Relaxed structures from a DFT study of a regular Hf-O bond near the interface of amorphous HfO2 on amorphous In2O3

They can include metastable forms and reference structures, such as a clean host or a free molecule. Learned potentials proposed many of the starting structures, and made any amorphous part.

A reaction's end (H2Hf40In52O159), relaxed in r2SCAN:
253
Lattice="11 0 0 0 11 0 0 0 26.2338" pbc="T T T"
O 10.901 9.519 0.031
Hf 7.718 8.206 0.212
O 5.869 9.523 0.232
Hf 5.507 5.559 0.284
O 9.522 7.184 0.264
O 10.981 4.604 0.417
In 9.842 0.265 0.61
O 1.089 0.853 0.568
O 3.846 6.55 0.568
O 7.744 0.904 0.728
In 1.772 5.75 0.674
O 2.722 3.723 0.987
O 2.828 9.696 1.148
In 5.743 0.394 1.37
In 0.771 2.933 1.408
In 4.392 8.361 1.504
O 3.788 1.311 1.577
O 6.489 7.305 1.691
O 8.684 9.38 1.669
O 9.924 2.005 1.871
In 10.703 8.377 1.937
In 7.95 2.894 2.022
O 5.566 4.683 2.062
O 1.479 7.305 2.161
In 2.152 0.177 2.471
O 6.106 2.074 2.619
In 4.192 3.123 2.667
O 1.02 4.783 2.88
O 8.237 4.725 3.088
O 0.217 10.214 3.104
O 5.629 10.156 3.157
O 1.378 1.972 3.288
In 7.488 9.15 3.324
In 6.47 5.978 3.45
O 4.271 7.519 3.462
In 10.161 5.357 3.622
O 9.946 7.464 3.734
In 2.374 6.476 3.84
In 10.298 1.412 3.895
O 8.266 1.977 4.044
O 3.494 4.554 4.156
In 6.34 0.951 4.518
O 2.707 10.545 4.491
O 4.304 2.037 4.585
O 7.124 7.596 4.563
O 10.435 3.427 4.731
In 1.583 3.617 4.656
In 4.285 9.065 4.924
O 7.929 10.432 4.884
In 0.833 9.604 5.082
In 8.288 3.596 5.432
O 6.399 5.036 5.389
O 2.261 8.051 5.361
O 1.261 5.586 5.572
O 10.729 0.461 5.685
O 9.236 5.48 5.707
In 8.933 7.506 5.678
In 4.801 3.723 5.772
In 3.216 0.88 6.096
O 6.683 2.42 6.139
O 5.144 10.78 6.081
O 1.815 2.56 6.458
O 10.373 8.857 6.469
In 9.014 10.539 6.619
O 4.669 7.99 6.704
In 10.769 4.863 7.022
In 2.624 6.72 7.043
In 5.997 6.322 7.124
O 4.16 5.191 7.201
O 7.596 7.835 7.293
O 4.235 2.337 7.395
O 9.653 3.009 7.382
In 0.333 1.507 7.54
O 1.888 10.844 7.537
In 5.999 1.292 7.736
O 7.442 10.762 7.981
O 1.577 4.993 8.14
In 5.839 9.252 8.09
O 10.189 6.463 8.278
O 10.149 10.986 8.402
In 2.923 3.519 8.46
O 7.317 5.036 8.524
In 0.32 9.122 8.595
O 1.767 7.646 8.698
O 4.655 10.931 8.888
In 8.35 6.966 9.077
O 5.737 7.368 9.075
In 8.686 3.324 9.284
O 1.525 2.061 9.37
O 6.64 2.266 9.499
In 2.636 0.212 9.551
O 9.547 8.745 9.746
In 0.705 5.967 9.762
O 10.432 4.25 9.879
In 8.631 10.695 9.988
O 4.031 3.987 10.128
In 6.027 4.355 10.065
O 6.63 9.785 10.349
O 1.319 9.886 10.449
O 9.374 1.676 10.618
In 5.63 0.635 10.73
In 0.356 2.821 11.074
O 7.892 7.078 11.121
In 5.769 7.791 11.064
O 7.81 4.127 11.218
O 3.655 0.772 11.345
O 1.595 4.684 11.465
O 0.399 7.09 11.496
O 5.666 5.684 11.679
In 3.604 5.114 11.91
O 3.612 7.336 11.864
In 9.563 8.165 11.862
In 1.895 8.557 11.931
O 8.882 10.166 12.123
O 6.838 1.035 12.309
In 8.294 2.502 12.381
O 0.971 1.525 12.748
O 10.215 3.607 12.816
In 7.595 5.645 12.759
In 3.159 1.838 13.029
In 0.158 5.46 12.998
O 5.918 8.542 12.966
O 4.44 3.417 13.104
O 0.088 9 13.338
In 10.43 10.968 13.291
O 9.368 6.675 13.403
In 7.061 10.255 13.445
O 3.054 9.169 13.611
H 4.365 10.34 13.695
O 9.266 1.576 14.023
O 3.787 5.738 14.03
O 7.235 3.624 14.119
Hf 4.419 7.673 14.075
O 5.064 10.873 14.113
O 1.45 4.048 14.235
O 6.365 6.169 14.42
Hf 0.144 2.618 14.606
Hf 5.276 4.26 14.776
O 0.646 6.467 14.803
O 8.559 9.216 14.809
O 3.132 1.265 14.991
In 2.161 10.426 15.014
O 0.365 0.501 15.185
Hf 10.345 8.03 15.194
O 7.087 0.492 15.263
Hf 2.3 5.487 15.539
Hf 7.981 2.307 15.607
O 9.714 3.685 15.647
O 5.662 8.362 15.598
O 1.104 8.845 15.807
O 3.549 3.877 15.944
O 3.266 7.246 16.005
Hf 4.921 0.661 16.105
O 5.887 2.665 16.181
O 9.058 6.535 16.181
H 5.082 8.898 16.189
Hf 7.026 6.914 16.34
O 3.716 9.91 16.476
O 0.9 2.497 16.603
O 5.676 5.387 16.64
Hf 8.147 10.206 16.6
O 9.203 0.947 16.686
O 9.914 9.152 16.999
Hf 9.366 4.813 17.272
Hf 2.378 8.534 17.336
O 1.763 5.091 17.418
Hf 0.117 0.859 17.453
O 8.027 3.313 17.47
O 7.325 8.489 17.512
O 6.228 10.842 17.477
Hf 2.608 3.096 17.647
O 3.66 1.251 17.68
Hf 6.234 4.076 17.988
O 1.339 10.325 18.033
O 0.758 7.452 18.135
O 7.59 5.733 18.192
O 4.409 3.55 18.548
O 10.588 4.517 18.778
O 8.512 10.297 18.836
O 1.477 1.686 18.966
Hf 10.242 8.679 18.976
O 10.06 1.611 19.068
Hf 6.537 9.721 19.104
O 3.176 9.016 19.226
Hf 2.929 0.157 19.34
Hf 1.252 5.84 19.359
O 5.818 7.905 19.478
O 2.129 3.896 19.64
O 3.201 6.251 19.623
O 9.042 7.347 19.811
O 4.948 10.756 19.909
Hf 0.226 2.983 20.13
O 6.169 4.529 20.069
Hf 7.157 6.471 20.204
Hf 8.934 0.614 20.438
O 10.542 10.047 20.4
Hf 4.096 3.727 20.517
O 7.209 1.843 20.58
O 0.48 7.571 20.615
Hf 4.029 7.684 20.574
O 3.68 1.752 20.767
O 7.18 10.289 21.052
O 0.305 5.002 21.169
O 2.004 10.769 21.226
O 9.576 2.548 21.344
O 8.46 5.208 21.262
Hf 5.619 0.829 21.51
O 5.506 6.655 21.563
Hf 7.479 3.538 21.806
Hf 9.903 6.619 21.843
Hf 0.9 9.18 21.83
O 1.094 2.532 21.986
O 3.206 4.765 21.986
O 7.836 7.642 21.976
O 5.388 2.913 22.127
O 2.785 8.067 22.111
O 9.274 0.201 22.398
O 10.029 8.594 22.681
O 4.284 10.979 22.734
Hf 2.491 1.114 22.806
Hf 8.041 9.612 22.89
Hf 1.321 4.507 23.013
O 6.507 4.802 23.217
O 0.62 6.511 23.218
Hf 10.242 1.838 23.272
Hf 6.565 6.813 23.398
O 6.799 0.339 23.536
O 8.211 2.8 23.494
Hf 4.467 4.432 23.602
O 6.177 8.846 23.636
O 0.812 0.602 23.739
O 3.023 2.854 23.812
O 9.163 6.335 23.882
O 1.187 9.053 23.891
O 10.755 3.713 23.996
O 4.632 6.445 24.064
Hf 2.661 7.329 24.082
O 2.517 5.261 24.487
Hf 5.054 10.337 24.532
Hf 10.481 7.911 24.713
O 8.594 9.07 24.815
O 3.137 0.458 24.86
O 3.56 8.945 24.94
O 9.394 1.176 25.019
Hf 7.455 1.803 25.09
In 9.404 4.801 25.328
O 4.98 3.922 25.507
O 6.914 6.591 25.464
O 5.494 1.176 25.57
O 1.279 7.366 25.642
Hf 1.829 10.112 25.612
In 3.553 2.276 25.866
O 7.871 3.615 26.177

A reaction's end (H2Hf40In52O159), relaxed in r2SCAN:
253
Lattice="11 0 0 0 11 0 0 0 26.2338" pbc="T T T"
Hf 7.711 8.13 0.208
Hf 5.593 5.466 0.301
O 9.517 7.167 0.285
O 5.814 9.472 0.274
O 10.939 4.567 0.391
In 1.789 5.661 0.528
O 3.888 6.419 0.504
O 1.026 0.838 0.568
In 9.804 0.223 0.663
O 7.694 0.883 0.759
O 2.676 3.668 0.981
O 2.76 9.68 1.114
In 5.685 0.348 1.4
In 0.709 2.901 1.395
In 4.272 8.276 1.353
O 3.74 1.279 1.595
O 6.482 7.162 1.595
O 8.647 9.374 1.641
O 9.853 1.992 1.921
In 10.731 8.318 1.864
In 7.874 2.878 2.041
O 1.516 7.219 2.03
O 5.571 4.597 2.084
In 2.082 0.154 2.449
O 6.064 2.013 2.656
In 4.172 3.077 2.676
O 0.944 4.724 2.859
O 0.186 10.152 3.039
O 8.163 4.707 3.136
O 5.583 10.19 3.241
O 1.297 1.945 3.282
In 7.473 9.261 3.305
In 6.332 6.024 3.439
O 4.285 7.479 3.361
In 10.104 5.355 3.561
In 2.36 6.44 3.73
O 9.999 7.46 3.684
In 10.231 1.484 3.965
O 8.198 2.026 4.106
O 3.476 4.54 4.115
O 7.107 7.644 4.44
O 2.648 10.577 4.495
In 6.291 0.972 4.605
O 4.291 2.037 4.642
In 1.572 3.6 4.6
O 10.395 3.478 4.84
In 4.225 9.07 4.813
O 7.877 10.467 4.937
In 0.758 9.592 5.017
O 2.232 8.057 5.198
In 8.129 3.726 5.362
O 6.318 5.087 5.39
O 1.273 5.609 5.48
O 9.18 5.553 5.641
In 8.889 7.57 5.564
O 10.664 0.461 5.697
In 4.732 3.738 5.82
In 3.166 0.891 6.129
O 5.063 10.722 6.139
O 6.626 2.464 6.221
O 1.781 2.548 6.374
O 10.33 8.873 6.442
O 4.58 7.96 6.625
In 8.946 10.53 6.69
In 10.768 4.856 6.813
In 2.601 6.739 6.897
O 7.567 7.944 7.142
O 4.111 5.237 7.174
In 5.952 6.371 7.186
In 0.274 1.619 7.523
O 4.149 2.363 7.482
O 9.726 3.155 7.563
O 1.847 10.914 7.598
In 5.987 1.455 7.933
In 5.673 9.399 7.875
O 1.504 5.004 8.058
O 7.367 10.818 8.085
O 10.081 0.116 8.407
O 9.834 6.019 8.423
O 1.55 7.708 8.393
In 2.934 3.643 8.603
O 7.21 5.187 8.573
In 0.412 9.41 8.551
In 8.201 7.243 9.038
O 4.677 10.965 9.015
O 5.928 7.691 9.074
O 1.442 2.187 9.304
In 9.009 3.972 9.379
In 0.63 6.166 9.525
In 2.673 0.416 9.582
O 9.62 8.822 9.625
O 6.465 2.359 9.708
O 4.061 4.512 10.036
In 8.585 10.889 10.045
In 6.078 4.397 10.179
O 1.442 9.961 10.397
O 10.715 4.516 10.475
O 9.408 1.903 10.552
O 6.647 10 10.823
In 5.484 0.851 10.949
In 0.393 2.642 11.14
O 7.959 7.316 11.139
O 3.516 1.512 11.168
O 7.95 4.331 11.245
In 5.728 7.982 11.151
O 3.623 7.439 11.287
O 0.597 7.058 11.37
O 5.807 5.869 11.711
In 9.768 8.235 11.707
O 1.978 4.261 11.873
In 2.016 8.582 11.856
In 3.753 5.421 11.968
O 9.023 10.206 12.069
O 6.96 1.215 12.331
In 8.401 2.633 12.392
In 0.282 5.34 12.698
In 7.686 5.902 12.729
O 0.94 1.438 12.84
O 4.846 10.787 12.864
In 2.904 2.494 13.005
O 10.29 3.565 12.964
H 4.218 10.002 12.968
O 4.596 3.675 13.123
In 7.078 10.273 13.129
O 5.977 8.443 13.234
O 0.263 8.966 13.186
O 9.588 6.727 13.294
H 4.42 0.446 13.524
O 3.165 9.072 13.559
In 10.329 10.801 13.571
O 9.261 1.52 14.047
O 7.265 3.497 14.134
O 4.067 6.043 14.193
O 1.641 3.789 14.41
O 0.93 6.342 14.473
O 3.617 1.096 14.575
O 6.839 6 14.617
Hf 0.134 2.547 14.673
Hf 5.471 4.311 14.8
Hf 4.598 8.031 14.763
O 8.995 9.272 14.808
Hf 10.53 7.776 14.946
In 2.232 10.434 14.862
O 6.937 0.304 15.115
O 0.483 0.463 15.238
Hf 2.473 5.449 15.498
Hf 7.95 2.211 15.582
O 9.699 3.603 15.667
O 1.133 8.749 15.694
O 6.185 8.372 15.923
O 3.663 3.863 15.974
O 3.911 9.771 16.011
Hf 4.959 0.627 16.198
O 5.926 2.596 16.225
O 9.352 6.496 16.228
O 3.339 7.188 16.312
Hf 7.24 6.827 16.464
Hf 8.196 10.115 16.535
O 9.135 0.908 16.624
O 0.894 2.393 16.677
O 5.747 5.389 16.721
O 10.193 9.724 17.209
Hf 9.432 4.695 17.29
O 1.725 5.055 17.342
Hf 2.251 8.497 17.369
Hf 0.08 0.67 17.482
O 8.034 3.239 17.473
O 6.275 10.704 17.456
O 3.708 1.182 17.623
Hf 2.578 3.096 17.627
O 8.007 8.378 17.73
O 1.693 10.431 17.782
Hf 6.253 4.003 18.002
O 0.664 7.473 18.135
O 7.708 5.626 18.251
O 4.42 3.432 18.56
O 10.622 4.427 18.809
Hf 9.979 8.619 18.876
O 8.412 10.413 18.902
O 1.503 1.601 19.017
O 10.07 1.546 19.089
Hf 6.558 9.677 19.125
O 3.191 8.997 19.185
O 5.877 7.814 19.345
Hf 2.949 0.126 19.359
Hf 1.217 5.797 19.357
O 2.133 3.86 19.612
O 3.162 6.22 19.577
O 9.06 7.182 19.947
O 4.975 10.727 19.896
Hf 0.249 2.896 20.141
O 6.159 4.46 20.084
Hf 7.168 6.387 20.216
O 10.532 9.92 20.283
Hf 8.921 0.606 20.467
Hf 4.101 3.657 20.516
Hf 4.038 7.638 20.494
O 7.202 1.795 20.627
O 0.509 7.421 20.623
O 3.687 1.692 20.793
O 7.136 10.222 21.105
O 0.308 4.9 21.183
O 1.974 10.71 21.217
O 8.443 5.12 21.317
O 9.583 2.487 21.383
Hf 5.617 0.769 21.542
O 5.492 6.637 21.501
Hf 0.875 9.075 21.738
Hf 9.916 6.517 21.838
Hf 7.461 3.482 21.856
O 1.098 2.442 21.998
O 3.199 4.704 21.978
O 7.801 7.585 22.015
O 2.808 8.033 22.037
O 5.378 2.851 22.164
O 9.309 0.11 22.409
O 10.024 8.51 22.642
O 4.268 10.907 22.741
Hf 2.477 1.04 22.814
Hf 8.041 9.539 22.893
Hf 1.33 4.426 23.01
O 6.468 4.774 23.214
O 0.678 6.453 23.188
Hf 10.236 1.763 23.309
Hf 6.477 6.797 23.372
O 6.788 0.317 23.558
O 8.22 2.792 23.558
Hf 4.447 4.375 23.607
O 6.157 8.821 23.666
O 0.817 0.567 23.824
O 2.995 2.803 23.808
O 1.175 9.018 23.818
O 9.244 6.261 23.903
O 10.774 3.632 24.005
O 4.559 6.416 23.963
Hf 2.629 7.29 24.005
O 2.496 5.207 24.511
Hf 5.027 10.295 24.552
Hf 10.472 7.856 24.683
O 8.585 8.999 24.802
O 3.134 0.417 24.866
O 3.525 8.892 24.937
O 9.359 1.122 25.055
Hf 7.419 1.747 25.113
In 9.37 4.692 25.284
O 6.913 6.54 25.397
O 4.968 3.861 25.504
Hf 1.769 10.086 25.547
O 5.463 1.124 25.598
O 1.269 7.35 25.599
In 3.52 2.237 25.869
O 7.791 3.612 26.204
O 10.87 9.494 26.229

A reaction's end (H2Hf40In52O159), relaxed in r2SCAN:
253
Lattice="11 0 0 0 11 0 0 0 26.2338" pbc="T T T"
Hf 7.707 8.168 0.196
O 5.821 9.509 0.244
Hf 5.521 5.522 0.262
O 9.511 7.206 0.293
O 10.917 4.583 0.393
In 1.757 5.686 0.547
O 3.832 6.476 0.537
In 9.812 0.238 0.649
O 1.042 0.857 0.557
O 7.699 0.89 0.752
O 2.665 3.69 0.982
O 2.763 9.693 1.115
In 5.684 0.378 1.377
In 0.707 2.916 1.387
In 4.304 8.322 1.379
O 3.737 1.298 1.584
O 6.435 7.252 1.61
O 8.645 9.399 1.644
O 9.862 2.002 1.903
In 10.701 8.35 1.873
In 7.88 2.885 2.008
O 5.543 4.648 2.049
O 1.461 7.234 2.054
In 2.084 0.169 2.444
O 6.056 2.052 2.632
In 4.164 3.107 2.655
O 0.931 4.735 2.863
O 8.147 4.714 3.13
O 0.174 10.185 3.052
O 5.573 10.197 3.206
O 1.296 1.956 3.283
In 7.457 9.249 3.295
In 6.295 6.052 3.421
O 4.263 7.485 3.38
In 10.094 5.382 3.554
In 2.339 6.452 3.733
O 9.951 7.482 3.69
In 10.232 1.477 3.946
O 8.198 2.011 4.061
O 3.459 4.548 4.116
O 7.071 7.652 4.459
O 2.643 10.58 4.491
In 6.284 0.975 4.566
O 4.286 2.039 4.62
In 1.554 3.605 4.605
O 10.375 3.479 4.836
In 4.212 9.07 4.822
O 7.862 10.464 4.926
In 0.753 9.606 5.027
O 2.214 8.062 5.21
In 8.107 3.741 5.28
O 6.291 5.099 5.37
O 1.248 5.609 5.486
O 9.157 5.556 5.635
In 8.858 7.576 5.581
O 10.668 0.478 5.698
In 4.723 3.743 5.799
In 3.173 0.891 6.121
O 5.066 10.714 6.114
O 6.639 2.471 6.177
O 1.793 2.561 6.391
O 10.306 8.884 6.443
O 4.561 7.957 6.64
In 8.949 10.562 6.666
In 10.732 4.848 6.816
In 2.577 6.731 6.898
O 4.096 5.232 7.191
In 5.939 6.375 7.168
O 7.535 7.927 7.165
O 4.176 2.367 7.446
In 0.299 1.605 7.54
O 9.749 3.127 7.591
O 1.848 10.893 7.582
In 6.015 1.466 7.888
In 5.677 9.405 7.855
O 1.478 4.985 8.059
O 7.374 10.819 8.066
O 10.089 0.104 8.405
O 9.787 6.018 8.427
O 1.5 7.676 8.379
In 2.92 3.626 8.547
O 7.169 5.208 8.577
In 0.377 9.377 8.552
O 4.685 0 8.968
In 8.155 7.235 9.087
O 5.915 7.745 9.12
O 1.493 2.134 9.336
In 8.968 3.934 9.374
In 0.589 6.138 9.523
In 2.672 0.33 9.591
O 6.519 2.381 9.663
O 9.569 8.824 9.657
In 8.602 10.865 10.022
O 4.058 4.287 10.089
In 6.066 4.426 10.186
O 10.675 4.472 10.444
O 1.432 9.881 10.379
O 9.359 1.87 10.576
In 5.501 0.935 10.876
O 6.636 10.132 10.858
In 0.396 2.632 11.15
O 7.922 4.333 11.245
O 3.575 7.331 11.183
O 7.876 7.329 11.202
In 5.662 7.993 11.188
O 3.523 1.154 11.34
O 0.518 7.026 11.364
O 1.921 4.212 11.846
O 5.758 5.859 11.754
In 9.711 8.23 11.752
In 2.026 8.502 11.853
In 3.698 5.328 11.952
O 8.985 10.239 12.102
In 8.357 2.629 12.377
O 6.694 1.378 12.495
In 0.213 5.32 12.662
O 0.919 1.389 12.81
In 7.61 5.841 12.83
O 10.27 3.538 12.945
In 2.949 2.33 13.048
O 4.575 3.598 13.119
O 0.288 8.941 13.142
In 7.063 10.431 13.108
O 5.809 8.743 13.171
O 9.48 6.734 13.338
O 3.144 8.802 13.601
In 10.383 10.806 13.558
O 9.223 1.53 13.992
O 3.969 5.948 14.128
O 7.316 3.762 14.157
O 1.659 3.678 14.355
O 0.849 6.272 14.443
O 3.676 0.92 14.505
O 6.48 6.305 14.628
H 7.535 8.466 14.621
Hf 0.127 2.512 14.672
In 2.272 10.317 14.719
Hf 5.39 4.333 14.802
Hf 4.613 7.889 14.75
O 9.278 9.417 14.844
Hf 10.55 7.782 14.973
O 6.978 0.384 15.113
O 0.578 0.457 15.212
O 7.026 8.661 15.414
Hf 2.376 5.363 15.451
Hf 7.978 2.264 15.552
O 9.735 3.662 15.643
O 1.091 8.778 15.742
O 3.659 3.82 15.956
O 3.866 9.669 16.003
Hf 4.942 0.626 16.092
O 3.112 7.112 16.121
O 5.952 2.558 16.197
O 9.3 6.563 16.272
O 9.217 0.974 16.523
Hf 7.133 6.884 16.606
Hf 8.234 10.156 16.563
O 0.899 2.402 16.668
O 5.807 5.253 16.714
O 5.339 7.812 16.898
H 5.447 8.781 16.987
Hf 9.442 4.728 17.277
O 1.725 5.003 17.337
Hf 2.382 8.522 17.319
O 6.106 10.41 17.288
O 10.148 9.77 17.36
Hf 0.118 0.665 17.469
O 8.082 3.234 17.464
O 3.697 1.149 17.554
Hf 2.597 3.056 17.627
O 7.97 8.436 17.877
O 1.673 10.381 17.87
Hf 6.292 3.933 18.033
O 0.764 7.444 18.106
O 7.697 5.623 18.276
O 4.446 3.368 18.573
O 8.175 10.796 18.744
O 10.628 4.442 18.801
Hf 10.12 8.487 18.896
O 1.548 1.616 18.996
O 10.128 1.54 19.077
Hf 6.547 9.733 19.122
O 3.3 8.988 19.182
Hf 2.971 0.13 19.35
Hf 1.268 5.782 19.329
O 2.153 3.859 19.613
O 3.219 6.191 19.578
O 5.937 7.877 19.576
O 5.006 10.86 19.844
O 9.111 7.103 19.95
Hf 0.264 2.906 20.128
O 6.166 4.464 20.095
Hf 7.184 6.385 20.246
O 10.404 9.88 20.275
Hf 8.907 0.638 20.415
Hf 4.106 3.682 20.519
Hf 4.062 7.61 20.539
O 0.525 7.469 20.579
O 7.193 1.844 20.651
O 3.662 1.718 20.838
O 7.158 10.251 21.087
O 0.329 4.921 21.171
O 1.943 10.709 21.185
O 9.59 2.497 21.354
O 8.445 5.126 21.378
Hf 5.623 0.805 21.545
O 5.473 6.545 21.579
Hf 0.862 9.095 21.75
Hf 9.937 6.509 21.843
Hf 7.456 3.496 21.888
O 1.097 2.45 21.989
O 3.198 4.723 21.989
O 7.803 7.595 22.005
O 2.802 8.032 22.055
O 5.37 2.88 22.182
O 9.311 0.122 22.386
O 10.023 8.509 22.645
O 4.265 10.894 22.71
Hf 2.491 1.055 22.791
Hf 8.049 9.552 22.863
Hf 1.336 4.431 23.009
O 0.676 6.46 23.183
Hf 10.244 1.755 23.28
O 6.493 4.757 23.298
Hf 6.509 6.79 23.389
O 6.782 0.325 23.536
O 8.25 2.782 23.555
Hf 4.452 4.388 23.613
O 6.163 8.819 23.655
O 0.829 0.56 23.796
O 2.987 2.814 23.805
O 1.172 9.018 23.821
O 9.23 6.276 23.91
O 10.779 3.631 23.996
Hf 2.633 7.294 24.024
O 4.591 6.411 24.064
O 2.49 5.218 24.514
Hf 5.032 10.302 24.531
Hf 10.464 7.871 24.689
O 3.143 0.428 24.847
O 8.583 9.022 24.792
O 3.524 8.908 24.931
O 9.371 1.106 25.035
Hf 7.433 1.739 25.1
In 9.366 4.677 25.257
O 6.923 6.556 25.431
O 4.935 3.878 25.522
Hf 1.777 10.101 25.537
O 5.466 1.143 25.576
O 1.26 7.358 25.599
In 3.506 2.247 25.862
O 7.811 3.586 26.181
O 10.879 9.513 26.229

A reaction's end (H2Hf40In52O159), relaxed in HSE06:
253
Lattice="11 0 0 0 11 0 0 0 26.2338" pbc="T T T"
O 10.862 9.49 0.013
Hf 7.709 8.115 0.237
Hf 5.563 5.494 0.308
O 9.508 7.18 0.321
O 5.767 9.466 0.308
O 10.942 4.525 0.377
In 1.768 5.633 0.538
O 3.856 6.432 0.501
O 1.002 0.842 0.578
In 9.793 0.214 0.672
O 7.689 0.863 0.763
O 2.665 3.654 0.983
O 2.716 9.697 1.112
In 4.203 8.289 1.337
In 5.676 0.354 1.412
In 0.698 2.884 1.408
O 3.736 1.287 1.61
O 6.477 7.119 1.58
O 8.624 9.373 1.668
O 9.846 1.961 1.948
In 10.738 8.306 1.876
In 7.883 2.862 2.039
O 1.507 7.181 2.034
O 5.55 4.616 2.09
In 2.064 0.16 2.454
O 6.068 2.026 2.647
In 4.177 3.09 2.677
O 0.916 4.693 2.855
O 0.216 10.103 3.047
O 8.176 4.696 3.132
O 1.276 1.937 3.293
O 4.252 7.556 3.343
In 7.47 9.318 3.338
O 5.596 10.242 3.273
In 6.384 6.024 3.417
In 10.111 5.345 3.574
In 2.365 6.46 3.739
O 10.024 7.427 3.685
In 10.219 1.524 4.001
O 8.189 2.056 4.116
O 3.452 4.559 4.105
O 7.158 7.649 4.397
O 2.643 10.595 4.511
In 6.28 1.011 4.612
O 4.292 2.087 4.644
In 1.57 3.606 4.592
In 4.211 9.106 4.816
O 10.392 3.491 4.864
In 0.762 9.605 5.025
O 7.862 10.509 4.961
O 2.231 8.063 5.212
In 8.095 3.763 5.333
O 6.307 5.118 5.367
O 1.268 5.609 5.481
In 8.91 7.559 5.548
O 10.651 0.463 5.696
O 9.18 5.545 5.658
In 4.718 3.785 5.82
In 3.164 0.926 6.127
O 5.052 10.785 6.146
O 6.613 2.508 6.217
O 1.758 2.534 6.349
O 10.319 8.885 6.418
O 4.608 8.027 6.616
In 8.947 10.53 6.696
In 10.775 4.842 6.815
In 2.589 6.749 6.893
O 4.126 5.309 7.144
O 7.596 7.92 7.126
In 5.958 6.421 7.172
In 0.282 1.611 7.532
O 4.138 2.419 7.474
O 9.775 3.159 7.614
O 1.85 10.933 7.609
In 5.975 1.48 7.908
In 5.665 9.444 7.878
O 1.522 5.003 8.058
O 7.363 10.839 8.073
O 10.084 0.106 8.405
O 9.838 6.004 8.443
O 1.517 7.703 8.37
In 2.926 3.64 8.647
O 7.209 5.223 8.569
In 0.421 9.421 8.567
O 4.675 0 8.998
In 8.21 7.254 9.027
O 5.948 7.744 9.064
O 1.446 2.184 9.314
In 9.031 4.005 9.384
In 0.637 6.157 9.518
In 2.68 0.422 9.587
O 9.623 8.835 9.634
O 6.447 2.381 9.677
O 4.08 4.539 10.019
In 8.588 10.88 10.059
In 6.091 4.412 10.153
O 1.485 9.944 10.383
O 10.743 4.499 10.476
O 9.411 1.873 10.574
O 6.643 10.03 10.805
In 5.489 0.885 10.92
O 3.534 1.542 11.137
In 0.382 2.621 11.146
O 7.969 7.316 11.122
In 5.735 7.986 11.139
O 7.958 4.32 11.231
O 3.636 7.447 11.299
O 0.595 7.06 11.35
O 5.825 5.875 11.687
In 9.767 8.232 11.704
O 2.005 4.298 11.873
In 2.013 8.57 11.851
In 3.777 5.43 11.959
O 8.988 10.178 12.107
O 6.944 1.236 12.316
In 8.408 2.626 12.387
In 0.303 5.327 12.677
In 7.696 5.9 12.703
O 0.995 1.487 12.831
O 4.813 10.801 12.828
H 4.205 10.011 12.939
In 2.918 2.51 12.988
O 10.292 3.568 12.958
O 4.599 3.685 13.114
In 7.024 10.3 13.094
O 5.96 8.467 13.215
O 0.246 8.955 13.175
O 9.598 6.707 13.268
H 4.399 0.445 13.507
O 3.149 9.081 13.542
In 10.234 10.716 13.682
O 9.275 1.51 14.031
O 7.27 3.468 14.128
O 4.086 6.041 14.193
O 1.653 3.789 14.409
O 0.955 6.326 14.444
O 3.63 1.083 14.566
Hf 0.154 2.531 14.644
O 6.871 5.975 14.592
Hf 5.49 4.303 14.788
Hf 4.583 8.032 14.753
In 2.233 10.432 14.844
Hf 10.549 7.723 14.926
O 9.032 9.231 14.871
O 6.955 0.278 15.108
O 0.49 0.447 15.213
Hf 2.49 5.432 15.488
Hf 7.962 2.197 15.573
O 9.708 3.57 15.667
O 1.114 8.746 15.689
O 6.168 8.33 15.911
O 3.683 3.86 15.972
O 3.898 9.765 15.997
Hf 4.96 0.619 16.191
O 5.937 2.577 16.218
O 9.364 6.461 16.216
O 3.321 7.193 16.291
Hf 7.252 6.812 16.446
O 9.15 0.897 16.612
Hf 8.208 10.109 16.569
O 0.919 2.371 16.652
O 5.771 5.369 16.696
Hf 9.434 4.668 17.28
O 1.74 5.042 17.333
O 10.201 9.746 17.273
Hf 2.243 8.501 17.356
O 6.271 10.675 17.447
Hf 0.09 0.67 17.484
O 8.031 3.224 17.464
O 3.717 1.169 17.621
Hf 2.585 3.087 17.619
O 8.017 8.36 17.723
O 1.698 10.429 17.79
Hf 6.255 3.991 17.991
O 0.666 7.463 18.132
O 7.706 5.61 18.242
O 4.425 3.42 18.561
O 10.631 4.407 18.793
Hf 9.991 8.598 18.903
O 8.387 10.409 18.908
O 1.513 1.602 19.006
O 10.083 1.523 19.096
Hf 6.544 9.669 19.131
O 3.201 8.994 19.171
Hf 1.216 5.784 19.345
Hf 2.951 0.119 19.361
O 5.874 7.807 19.361
O 2.138 3.853 19.605
O 3.147 6.229 19.579
O 4.976 10.72 19.909
O 9.032 7.181 19.964
Hf 0.254 2.885 20.139
O 6.159 4.446 20.078
Hf 7.158 6.373 20.224
O 10.51 9.909 20.311
Hf 8.926 0.586 20.476
Hf 4.104 3.638 20.514
Hf 4.024 7.639 20.496
O 0.472 7.427 20.607
O 7.207 1.781 20.655
O 3.687 1.676 20.804
O 7.134 10.208 21.114
O 0.305 4.889 21.167
O 1.966 10.694 21.219
O 8.436 5.108 21.324
O 9.598 2.455 21.385
O 5.477 6.635 21.498
Hf 5.625 0.753 21.558
Hf 9.906 6.508 21.847
Hf 0.862 9.063 21.754
Hf 7.447 3.476 21.869
O 1.108 2.434 21.993
O 3.201 4.681 21.972
O 7.792 7.559 22.049
O 2.787 8.033 22.037
O 5.376 2.842 22.163
O 9.297 0.092 22.422
O 10.011 8.488 22.659
Hf 2.485 1.041 22.806
O 4.264 10.908 22.755
Hf 8.028 9.524 22.907
Hf 1.33 4.418 22.992
O 0.699 6.448 23.148
O 6.449 4.776 23.21
Hf 10.234 1.741 23.309
Hf 6.432 6.801 23.378
O 6.776 0.305 23.569
O 8.219 2.777 23.562
Hf 4.431 4.367 23.614
O 6.136 8.824 23.669
O 0.826 0.553 23.818
O 3.002 2.792 23.813
O 1.148 8.999 23.84
O 9.291 6.227 23.935
O 10.78 3.608 23.988
O 4.528 6.412 23.966
Hf 2.595 7.28 24.013
O 2.487 5.191 24.495
Hf 5.007 10.289 24.569
Hf 10.453 7.844 24.703
O 8.565 8.973 24.814
O 3.133 0.431 24.878
O 3.486 8.902 24.943
O 9.361 1.104 25.06
Hf 7.423 1.727 25.121
In 9.389 4.634 25.268
O 6.89 6.547 25.392
O 4.965 3.869 25.512
Hf 1.743 10.118 25.538
O 5.464 1.116 25.612
O 1.233 7.292 25.597
In 3.533 2.242 25.878
O 7.829 3.571 26.208
